Relaxed structures from a DFT study of one Co atom on free-standing monolayer 1T-PtS2 with one S vacancy in the upper face

They can include metastable forms and reference structures, such as a clean host or a free molecule. Learned potentials proposed many of the starting structures, and made any amorphous part.

A slab (CoPt16S31, net moment 1 μB), relaxed in r2SCAN+rVV10:
48
Lattice="14.0943 0 0 -7.0471 12.206 0 0 0 16" pbc="T T F"
Co 12.08 1.166 6.314
S 10.22 2.237 6.769
S 6.995 2.047 7.123
S 3.577 2.059 7.146
S -1.746 5.075 7.131
S 8.771 5.123 7.123
S 7.052 8.068 7.138
S -5.252 11.171 7.138
S 1.779 11.181 7.131
S 1.757 5.065 7.169
S 5.264 5.097 7.164
S -3.51 8.122 7.155
S 0.009 8.133 7.156
S 3.539 8.152 7.169
S -1.742 11.185 7.156
S -0.075 1.945 7.273
S 5.327 11.301 7.274
Pt 8.812 1.032 8.325
Pt 10.559 4.059 8.325
Pt 1.771 0.944 8.352
Pt 5.283 1.013 8.412
Pt 3.504 4.046 8.427
Pt -0.025 4.051 8.414
Pt 7.031 4.077 8.387
Pt -1.749 7.105 8.4
Pt 1.771 7.115 8.407
Pt 5.296 7.147 8.425
Pt 8.812 7.122 8.41
Pt -3.497 10.156 8.396
Pt 0.02 10.169 8.4
Pt 3.528 10.202 8.414
Pt 7.117 10.204 8.352
Pt 12.464 0.942 8.776
S 7.098 0.013 9.629
S 8.813 3.049 9.581
S 0.011 6.072 9.638
S 10.585 6.053 9.629
S -5.287 9.187 9.632
S 1.795 9.161 9.638
S 5.337 9.216 9.649
S -3.553 12.189 9.636
S 10.541 0.029 9.686
S 1.733 2.978 9.652
S 5.287 3.048 9.658
S 12.293 3.064 9.686
S 3.525 6.102 9.662
S 7.051 6.102 9.657
S -1.736 9.14 9.652

A slab (CoPt16S31, net moment 1 μB), relaxed in r2SCAN+rVV10:
48
Lattice="14.0943 0 0 -7.0471 12.206 0 0 0 16" pbc="T T F"
Co -7.023 12.194 6.13
S -0.02 1.978 7.204
S -5.289 11.19 7.197
S 5.328 11.236 7.204
S 3.555 2.054 7.326
S 10.537 2.054 7.341
S -1.775 5.098 7.342
S 1.761 5.096 7.333
S -3.516 8.128 7.346
S 3.515 8.132 7.333
S 7.046 8.101 7.327
S -1.751 11.187 7.346
S 1.745 11.194 7.341
S 7.045 2.043 7.365
S 5.287 5.085 7.362
S 8.8 5.084 7.366
S -0.005 8.14 7.353
Pt 1.725 0.995 8.457
Pt 12.36 1.002 8.495
Pt 7.048 10.215 8.459
Pt 5.264 1.016 8.596
Pt 8.821 1.017 8.602
Pt -0.007 4.08 8.56
Pt 3.507 4.055 8.591
Pt 7.042 4.071 8.62
Pt 10.577 4.058 8.602
Pt -1.761 7.122 8.605
Pt 1.759 7.122 8.593
Pt 5.289 7.141 8.592
Pt 8.799 7.139 8.597
Pt -3.517 10.167 8.568
Pt -0.001 10.17 8.604
Pt 3.51 10.172 8.559
S 3.44 0.004 9.788
S 7.042 0.007 9.84
S -1.727 2.995 9.801
S 1.715 2.974 9.775
S 3.525 6.102 9.831
S 10.562 6.104 9.841
S 5.328 9.233 9.776
S 8.765 9.224 9.79
S 3.591 12.204 9.8
S 5.269 3.048 9.856
S 8.812 3.049 9.863
S 0.004 6.133 9.857
S 7.041 6.118 9.857
S -1.73 9.137 9.87
S 1.738 9.137 9.857

A slab (CoPt16S31, net moment 3 μB), relaxed in r2SCAN+rVV10:
48
Lattice="14.0943 0 0 -7.0471 12.206 0 0 0 16" pbc="T T F"
S 3.602 2.082 6.723
S 10.487 2.082 6.723
S 7.045 8.045 6.723
S -0.002 2.025 6.758
S 7.045 2.036 6.782
S -1.768 5.083 6.769
S 1.763 5.083 6.77
S 5.284 5.086 6.782
S 8.806 5.086 6.782
S -3.531 8.137 6.769
S -0.002 8.138 6.764
S 3.527 8.137 6.769
S -5.297 11.195 6.758
S -1.765 11.195 6.77
S 1.761 11.195 6.769
S 5.292 11.195 6.757
Pt 1.76 1.019 7.976
Pt 5.28 1.02 8.025
Pt 8.809 1.02 8.024
Pt 12.329 1.019 7.975
Pt -0.002 4.065 8.007
Pt 3.522 4.066 8.025
Pt 7.045 4.07 8.027
Pt 10.568 4.066 8.024
Pt -1.765 7.121 8.014
Pt 1.76 7.121 8.014
Pt 5.286 7.122 8.024
Pt 8.804 7.122 8.024
Pt -3.53 10.175 8.007
Pt -0.002 10.174 8.014
Pt 3.525 10.175 8.007
Pt 7.045 10.172 7.976
S 3.492 0.002 9.254
S 10.598 0.002 9.253
Co 14.091 0.001 9.257
S 1.746 3.027 9.254
S 12.344 3.027 9.253
S 5.283 3.052 9.277
S 8.807 3.052 9.277
S -3.52 6.107 9.275
S -0.002 6.101 9.259
S 3.516 6.107 9.275
S 7.045 6.105 9.277
S -1.767 9.157 9.259
S 1.762 9.157 9.259
S 5.299 9.181 9.254
S 8.791 9.181 9.254
S -0.002 12.201 9.275

A slab (CoPt16S31, net moment 3 μB), relaxed in r2SCAN+rVV10:
48
Lattice="14.0943 0 0 -7.0471 12.206 0 0 0 16" pbc="T T F"
S 0.087 2.104 6.411
S 5.269 11.08 6.413
S -5.289 11.191 6.446
S 3.56 2.048 6.5
S 10.541 2.052 6.539
S 1.774 5.064 6.497
S 5.312 5.071 6.53
S -3.519 8.126 6.503
S 0.006 8.135 6.513
S 3.55 8.138 6.497
S 7.054 8.1 6.501
S -1.749 11.191 6.503
S 7.101 2.023 6.561
S 8.846 5.045 6.561
S -1.766 5.076 6.551
S 1.768 11.198 6.551
Co 12.435 0.96 7.137
Pt 1.749 1 7.652
Pt 1.779 7.111 7.738
Pt -3.528 10.175 7.722
Pt 7.056 10.192 7.652
Pt 5.278 1.014 7.761
Pt 8.827 0.993 7.848
Pt 3.529 4.047 7.762
Pt 0.006 4.062 7.773
Pt 7.067 4.058 7.8
Pt 10.601 4.066 7.848
Pt -1.758 7.124 7.77
Pt 5.307 7.127 7.762
Pt 8.809 7.128 7.761
Pt -0.001 10.167 7.77
Pt 3.532 10.17 7.774
S 1.75 2.988 8.983
S 5.287 3.04 9.028
S -3.53 6.142 9.035
S 0.023 6.116 9.012
S 3.536 6.096 8.992
S 7.058 6.107 9.029
S 1.762 9.129 9.013
S -5.307 9.208 8.965
S -1.775 9.163 9.003
S 5.335 9.197 8.984
S -3.581 12.199 8.965
S -0.036 12.193 9.035
S 8.828 3.041 9.082
S -1.696 3.319 9.246
S 3.325 12.016 9.246
Pt 12.108 1.147 9.589

A slab (CoPt16S31, net moment 1 μB), relaxed in r2SCAN+rVV10:
48
Lattice="14.0943 0 0 -7.0471 12.206 0 0 0 16" pbc="T T F"
S 0.169 2.145 6.569
S 10.361 2.155 6.63
S 5.274 10.987 6.569
Co 12.307 1.032 6.795
S -5.296 11.195 6.827
S 3.523 2.035 6.928
S -1.783 5.072 6.874
S 1.742 5.093 6.914
S -3.54 8.134 6.911
S -0.007 8.141 6.907
S 7.046 8.137 6.928
S 3.508 8.151 6.914
S -1.767 11.205 6.911
S 1.763 11.214 6.874
S 7.029 2.026 6.957
S 5.272 5.094 6.951
S 8.807 5.106 6.957
Pt 1.634 0.957 8.064
Pt 8.861 1.032 8.128
Pt -0.036 4.015 8.085
Pt 10.584 4.016 8.128
Pt -1.772 7.109 8.14
Pt -3.547 10.185 8.12
Pt 0.004 10.186 8.14
Pt 3.552 10.229 8.085
Pt 7.035 10.313 8.064
Pt 5.257 1.018 8.188
Pt 3.483 4.048 8.177
Pt 7.036 4.075 8.19
Pt 1.754 7.125 8.159
Pt 8.794 7.144 8.187
Pt 5.282 7.166 8.177
Pt 12.871 0.706 9.115
S 3.403 0.001 9.373
S 7.078 0.007 9.405
S 10.688 0.021 9.395
S 12.372 2.939 9.394
S 1.676 2.974 9.355
S 8.831 3.039 9.398
S 5.259 3.054 9.431
S -0.023 6.055 9.382
S 3.512 6.109 9.406
S 7.032 6.124 9.431
S 10.58 6.073 9.404
S -1.773 9.161 9.383
S 1.792 9.199 9.382
S -5.346 9.258 9.373
S 5.31 9.268 9.355

A slab (CoPt16S31, net moment 3 μB), relaxed in r2SCAN+rVV10:
48
Lattice="14.0943 0 0 -7.0471 12.206 0 0 0 16" pbc="T T F"
Co 14.077 0.011 6.36
S -0.001 2.084 7.04
S 3.669 2.114 7.029
S 7.051 7.972 7.029
S -5.274 11.182 7.046
S 5.242 11.166 7.04
S 7.058 2.037 7.134
S 10.505 2.073 7.098
S -1.775 5.108 7.133
S 1.768 5.109 7.122
S 5.298 5.079 7.124
S 8.812 5.076 7.134
S -3.519 8.126 7.128
S -0.009 8.143 7.147
S 3.507 8.121 7.122
S -1.749 11.191 7.128
S 1.736 11.19 7.133
Pt 1.745 1.036 8.263
Pt 12.329 1.019 8.264
Pt -3.521 10.171 8.348
Pt 7.023 10.177 8.263
Pt 5.277 1.023 8.371
Pt 8.819 1.017 8.385
Pt 0.001 4.095 8.352
Pt 3.531 4.07 8.359
Pt 7.051 4.066 8.383
Pt 10.576 4.06 8.385
Pt -1.767 7.128 8.402
Pt 1.755 7.124 8.396
Pt 5.288 7.113 8.358
Pt 8.8 7.125 8.371
Pt -0.009 10.172 8.402
Pt 3.502 10.158 8.352
S 3.459 0.025 9.565
S 7.044 0.006 9.64
S 10.632 -0.001 9.59
S -1.73 2.999 9.59
S 1.751 3.009 9.565
S 8.815 3.048 9.636
S 5.28 3.054 9.619
S -0.003 6.096 9.637
S 3.522 6.104 9.633
S 7.043 6.107 9.619
S 10.564 6.103 9.64
S -1.789 9.171 9.633
S 1.767 9.161 9.637
S 5.317 9.186 9.564
S 8.755 9.198 9.565

A slab (CoPt16S31, net moment 1 μB), relaxed in r2SCAN+rVV10:
48
Lattice="14.0943 0 0 -7.0471 12.206 0 0 0 16" pbc="T T F"
S 0.094 2.138 6.509
S 5.243 11.055 6.51
S -5.267 11.178 6.505
S 3.652 2.079 6.563
S 5.353 5.047 6.643
S 1.787 5.053 6.58
S 7.073 8.003 6.563
S -3.516 8.116 6.624
S 0 8.137 6.616
S 3.565 8.132 6.58
S -1.74 11.193 6.623
S -1.79 5.075 6.729
S 1.758 11.22 6.729
S 7.143 2.026 6.754
S 8.864 5.007 6.754
S 10.813 1.895 7.318
Co 13.24 0.494 7.641
Pt 1.783 1.007 7.691
Pt 7.067 10.158 7.691
Pt 1.787 7.106 7.823
Pt -3.531 10.176 7.824
Pt 5.284 1.008 7.897
Pt 3.546 4.047 7.861
Pt 0.038 4.094 7.895
Pt -1.754 7.138 7.902
Pt 5.316 7.111 7.861
Pt 8.817 7.126 7.898
Pt 3.521 10.126 7.896
Pt -0.011 10.156 7.902
Pt 7.068 4.056 7.98
Pt 8.782 0.954 8.115
Pt 10.612 4.123 8.115
S 3.44 0.004 9.038
S 8.764 9.224 9.038
S 1.784 2.982 9.058
S 0.054 6.143 9.124
S 3.531 6.099 9.095
S 1.755 9.088 9.124
S -1.786 9.169 9.127
S 5.357 9.169 9.058
S 5.267 3.038 9.166
S 7.05 6.125 9.166
S -3.524 6.211 9.204
S -0.094 12.153 9.204
Pt 11.699 1.383 9.353
S 8.78 3.068 9.352
S -1.592 3.48 9.495
S 3.237 11.845 9.495
